Relaxed structures: Fm-3m YB12(100) on P63/mmc Ti(10-11)

4 cells of YB12(100) on 7 of Ti(10-11), with [01-1] along [10-1-2]; the film is strained by −0.2% and −3.2% in the plane and +0.9% along its normal. The learned potential PET-MAD placed the film on the substrate, for up to three pairs of terminations. DFT then relaxed up to 6 Å on each side of the interface, with the rest of the substrate held and the rest of the film rigid, and the same atoms of each slab alone.

The interface (144 B, 84 Ti and 12 Y atoms), relaxed in r2SCAN+rVV10:
240
Lattice="0 10.5726 0 -10.255 -5.2863 0 0 0 35.84" pbc="T T F"
Ti -7.333 -0.114 6.692
Ti -4.404 -0.114 6.692
Ti -1.473 -0.114 6.692
Ti -8.799 5.172 6.692
Ti -5.869 5.172 6.692
Ti -2.938 5.172 6.692
Ti -0.009 5.172 6.692
Ti -8.801 -2.551 7.078
Ti -5.871 -2.551 7.078
Ti -7.336 2.736 7.078
Ti -4.406 2.736 7.078
Ti -1.476 2.736 7.078
Ti -2.941 8.022 7.078
Ti -0.011 8.022 7.078
Ti -8.789 1.008 8.72
Ti -5.859 1.008 8.72
Ti -2.929 1.008 8.72
Ti 0.001 1.008 8.72
Ti -7.324 6.294 8.72
Ti -4.394 6.294 8.72
Ti -1.464 6.294 8.72
Ti -7.329 -1.403 9.151
Ti -4.399 -1.403 9.151
Ti -8.794 3.883 9.151
Ti -5.864 3.883 9.151
Ti -2.934 3.883 9.151
Ti -0.004 3.883 9.151
Ti -1.469 9.17 9.151
Ti -8.791 -3.043 10.985
Ti -7.326 2.244 10.985
Ti -4.396 2.244 10.985
Ti -1.466 2.244 10.985
Ti -5.861 7.53 10.985
Ti -2.931 7.53 10.985
Ti -0.001 7.53 10.985
Ti -8.79 -0.197 11.354
Ti -5.86 -0.197 11.354
Ti -2.93 -0.197 11.354
Ti -7.325 5.09 11.354
Ti -4.395 5.09 11.354
Ti -1.465 5.09 11.354
Ti 0 10.376 11.354
Ti -7.325 -1.825 13.209
Ti -4.395 -1.825 13.209
Ti -8.79 3.461 13.209
Ti -5.86 3.461 13.209
Ti -2.93 3.461 13.209
Ti 0 3.461 13.209
Ti -1.465 8.748 13.209
Ti -8.754 -4.231 13.508
Ti -7.356 1.054 13.508
Ti -5.823 6.301 13.628
Ti -0.033 6.303 13.629
Ti -2.929 6.363 13.564
Ti -4.401 1.046 13.658
Ti -1.456 1.047 13.653
Ti -4.321 4.637 15.346
Ti -1.538 4.639 15.348
Ti -8.669 -0.616 15.421
Ti -5.994 -0.559 15.358
Ti -2.927 -0.603 15.422
Ti -10.116 4.723 15.356
Ti -7.441 4.669 15.419
Ti -7.254 -3.088 15.732
Ti -8.855 2.192 15.726
Ti -2.923 2.244 15.793
Ti -10.036 -3.021 15.926
Ti -6.074 2.263 15.938
Ti -4.309 7.596 15.895
Ti -1.541 7.603 15.9
Ti -5.693 5.763 17.24
Ti -0.161 5.767 17.239
Ti -4.573 0.561 17.348
Ti -1.27 0.56 17.348
Ti -2.926 5.704 17.632
Ti -5.922 -1.895 18.042
Ti -10.178 3.388 18.041
Ti -7.949 0.784 18.069
Ti -8.155 6.072 18.05
Ti -8.608 -1.834 18.153
Ti -4.489 3.316 18.195
Ti -1.336 3.321 18.189
Ti -7.496 3.455 18.153
Ti -2.925 8.768 18.365
B -9.942 -3.478 18.798
B -6.154 1.817 18.783
B -4.448 7.052 18.801
B -1.404 7.055 18.798
B -9.801 -0.248 19.202
B -6.077 0.123 19.164
B -9.973 1.451 19.191
B -6.311 5.047 19.21
B -4.612 5.345 19.204
B -1.24 5.348 19.206
B -10.024 5.402 19.16
B -6.14 6.745 19.186
B -4.431 -0.293 19.283
B -1.42 -0.295 19.283
B -4.603 1.392 19.355
B -1.244 1.393 19.354
B -7.154 -2.805 20.117
B -7.117 -0.988 20.131
B -8.949 2.479 20.104
B -8.989 4.295 20.136
B -8.944 -2.818 20.183
B -7.158 2.469 20.175
B -8.911 -1.064 20.336
B -7.194 4.222 20.337
B -3.827 4.252 20.331
B -2.038 4.25 20.32
B -3.792 7.715 20.305
B -2.061 7.718 20.304
B -3.814 2.461 20.379
B -2.039 2.46 20.374
B -3.78 -1.124 20.521
B -2.068 9.451 20.525
B -8.092 -3.694 21.556
B -4.679 -2.072 21.643
B -9.739 -2.033 21.603
B -6.355 -1.985 21.578
B -7.996 -0.174 21.58
B -8.013 1.596 21.554
B -2.925 1.564 21.645
B -6.367 3.249 21.603
B -9.748 3.296 21.578
B -8.12 5.111 21.582
B -2.928 5.101 21.612
B -2.926 6.819 21.606
B -1.17 8.494 21.641
B -2.93 -0.17 21.713
Y -5.466 0.669 21.702
Y -0.389 0.668 21.703
B -4.684 3.327 21.664
B -1.169 3.323 21.66
Y -5.527 5.95 21.691
Y -0.335 5.945 21.692
B -7.18 -2.876 22.882
B -8.917 -2.849 22.928
B -8.912 -1.077 22.895
B -7.166 -1.076 22.877
B -3.81 -1.108 22.91
B -8.926 2.414 22.884
B -7.189 2.434 22.927
B -3.803 2.436 22.921
B -2.05 2.434 22.921
B -8.94 4.205 22.882
B -7.194 4.213 22.887
B -3.8 4.207 22.912
B -2.046 4.213 22.903
B -3.801 7.684 22.922
B -2.051 7.682 22.921
B -2.036 9.471 22.9
B -9.741 -3.738 24.124
B -9.74 -0.233 24.126
B -6.361 -0.233 24.126
B -4.612 -0.233 24.126
B -1.234 -0.233 24.126
B -9.741 1.548 24.124
B -6.36 1.547 24.125
B -4.614 1.548 24.124
B -1.232 1.547 24.125
B -9.74 5.053 24.126
B -6.361 5.053 24.126
B -4.612 5.053 24.126
B -1.234 5.053 24.126
B -6.36 6.833 24.125
B -4.614 6.835 24.124
B -1.232 6.833 24.125
Y -8.046 -1.993 25.398
B -5.525 -1.145 25.38
B -8.871 0.704 25.384
B -7.196 0.681 25.404
B -3.743 0.704 25.384
B -2.068 0.681 25.404
B -5.504 2.412 25.407
B -0.377 2.412 25.407
Y -8.046 3.294 25.398
Y -2.918 3.294 25.398
B -5.525 4.141 25.38
B -0.398 4.141 25.38
B -8.871 5.99 25.384
B -7.196 5.967 25.404
B -3.743 5.99 25.384
B -2.068 5.967 25.404
B -5.504 7.698 25.407
B -0.377 7.698 25.407
Y -2.918 8.58 25.398
B -0.398 9.427 25.38
B -9.707 -0.269 26.566
B -4.579 -0.269 26.566
B -9.707 5.018 26.566
B -4.579 5.018 26.566
B -9.748 -3.775 26.698
B -6.328 -0.229 26.674
B -1.201 -0.229 26.674
B -9.748 1.511 26.698
B -6.363 1.543 26.71
B -4.62 1.511 26.698
B -1.236 1.543 26.71
B -6.328 5.057 26.674
B -1.201 5.057 26.674
B -6.363 6.83 26.71
B -4.62 6.797 26.698
B -1.236 6.83 26.71
B -8.872 -1.154 27.744
B -3.744 -1.154 27.744
B -8.872 4.133 27.744
B -3.744 4.133 27.744
B -7.139 -1.064 27.942
B -7.139 4.223 27.942
B -2.012 4.223 27.942
B -2.012 9.509 27.942
B -8.969 -2.915 27.98
B -7.11 -2.948 28.035
B -7.11 2.339 28.035
B -1.983 2.339 28.035
B -8.969 2.372 27.98
B -3.842 2.372 27.98
B -1.983 7.625 28.035
B -3.842 7.658 27.98
B -8.142 -4.029 28.934
B -8.142 1.258 28.934
B -3.014 1.258 28.934
B -3.014 6.544 28.934
B -6.114 -1.883 28.991
B -6.114 3.403 28.991
B -0.987 3.403 28.991
B -0.987 8.689 28.991
Y -5.521 0.655 29.071
Y -0.393 0.655 29.071
Y -5.521 5.942 29.071
Y -0.393 5.942 29.071
B -9.576 -1.718 29.214
B -4.448 -1.718 29.214
B -8.265 -0.438 29.198
B -3.138 -0.439 29.198
B -9.576 3.568 29.214
B -4.448 3.568 29.214
B -8.265 4.848 29.198
B -3.138 4.848 29.198

The strained slab of Fm-3m YB12(100) alone (144 B and 12 Y atoms), relaxed in r2SCAN+rVV10:
156
Lattice="0 10.5726 0 -10.255 -5.2863 0 0 0 23.04" pbc="T T F"
B -10.016 -4.05 6.549
B -6.099 0.077 6.514
B -0.972 0.077 6.514
B -4.889 1.237 6.549
B -6.099 5.363 6.515
B -0.972 5.363 6.515
B -4.889 6.523 6.55
B -9.658 -0.346 6.565
B -4.53 -0.346 6.564
B -10.016 1.237 6.55
B -6.471 1.648 6.568
B -1.344 1.648 6.568
B -9.658 4.94 6.564
B -4.53 4.941 6.564
B -6.471 6.934 6.569
B -1.343 6.934 6.568
B -7.392 -2.643 7.446
B -8.719 -1.324 7.443
B -3.592 -1.325 7.443
B -7.392 2.643 7.447
B -2.265 2.643 7.446
B -8.719 3.962 7.444
B -3.592 3.962 7.443
B -2.265 7.929 7.446
B -9.071 -3.015 7.602
B -7.043 -0.955 7.573
B -1.916 -0.955 7.574
B -9.07 2.272 7.606
B -3.943 2.272 7.603
B -7.043 4.331 7.577
B -1.916 4.331 7.576
B -3.943 7.558 7.605
B -8.049 -3.752 8.861
B -9.777 -1.968 8.863
B -6.338 -1.963 8.858
B -4.65 -1.965 8.863
B -8.04 -0.219 8.857
B -2.914 -0.219 8.857
B -8.046 1.533 8.861
B -2.92 1.533 8.861
B -9.778 3.322 8.863
B -6.337 3.32 8.858
B -4.649 3.32 8.863
B -1.21 3.32 8.858
B -8.044 5.068 8.857
B -2.915 5.068 8.857
B -2.92 6.819 8.861
B -1.211 8.609 8.859
Y -5.492 0.668 9.071
Y -0.365 0.668 9.071
Y -5.493 5.955 9.071
Y -0.365 5.955 9.071
B -7.152 -2.894 10.132
B -8.952 -1.067 10.138
B -3.824 -1.067 10.138
B -7.153 2.393 10.133
B -2.025 2.392 10.132
B -8.951 4.219 10.139
B -3.824 4.219 10.138
B -2.025 7.679 10.132
B -8.903 -2.843 10.183
B -7.21 -1.116 10.195
B -8.904 2.442 10.181
B -3.776 2.443 10.182
B -7.209 4.171 10.193
B -2.081 4.171 10.193
B -3.776 7.729 10.182
B -2.082 9.457 10.194
B -9.741 -3.733 11.397
B -9.739 -0.229 11.399
B -6.361 -0.229 11.398
B -4.612 -0.229 11.399
B -1.233 -0.229 11.398
B -9.741 1.553 11.397
B -6.359 1.552 11.398
B -4.613 1.553 11.397
B -1.232 1.552 11.398
B -9.739 5.058 11.399
B -6.361 5.058 11.398
B -4.612 5.058 11.399
B -1.233 5.058 11.398
B -6.359 6.838 11.398
B -4.613 6.839 11.397
B -1.232 6.838 11.398
Y -8.045 -1.988 12.67
B -5.525 -1.141 12.652
B -8.87 0.708 12.657
B -7.195 0.686 12.677
B -3.743 0.708 12.657
B -2.068 0.686 12.677
B -5.503 2.417 12.68
B -0.376 2.417 12.68
Y -8.045 3.298 12.67
Y -2.918 3.298 12.67
B -5.525 4.145 12.652
B -0.397 4.146 12.652
B -8.87 5.995 12.657
B -7.195 5.972 12.677
B -3.743 5.995 12.657
B -2.068 5.972 12.677
B -5.503 7.703 12.68
B -0.376 7.703 12.68
Y -2.918 8.585 12.67
B -0.397 9.432 12.652
B -9.706 -0.264 13.839
B -4.579 -0.264 13.839
B -9.706 5.022 13.839
B -4.579 5.022 13.839
B -6.327 -0.224 13.947
B -1.2 -0.224 13.947
B -6.327 5.062 13.947
B -1.2 5.062 13.947
B -9.747 -3.771 13.97
B -9.747 1.516 13.97
B -6.362 1.548 13.983
B -4.619 1.516 13.97
B -1.235 1.548 13.983
B -6.362 6.834 13.983
B -4.619 6.802 13.97
B -1.235 6.834 13.983
B -8.871 -1.149 15.017
B -3.744 -1.149 15.017
B -8.871 4.137 15.017
B -3.744 4.137 15.017
B -7.139 -1.059 15.214
B -7.139 4.227 15.214
B -2.011 4.227 15.214
B -2.011 9.514 15.214
B -8.969 -2.91 15.252
B -7.11 -2.943 15.308
B -7.11 2.343 15.308
B -1.982 2.343 15.308
B -8.969 2.376 15.252
B -3.841 2.376 15.252
B -1.982 7.63 15.308
B -3.841 7.663 15.252
B -8.141 -4.024 16.206
B -8.141 1.262 16.206
B -3.014 1.262 16.206
B -3.014 6.549 16.206
B -6.114 -1.879 16.264
Y -5.52 0.66 16.344
Y -0.393 0.66 16.344
B -6.114 3.408 16.264
B -0.986 3.408 16.264
Y -5.52 5.946 16.344
Y -0.393 5.946 16.344
B -0.986 8.694 16.264
B -9.575 -1.714 16.486
B -4.447 -1.714 16.486
B -8.265 -0.434 16.471
B -3.137 -0.434 16.471
B -9.575 3.573 16.486
B -4.447 3.573 16.486
B -8.265 4.852 16.471
B -3.137 4.852 16.471
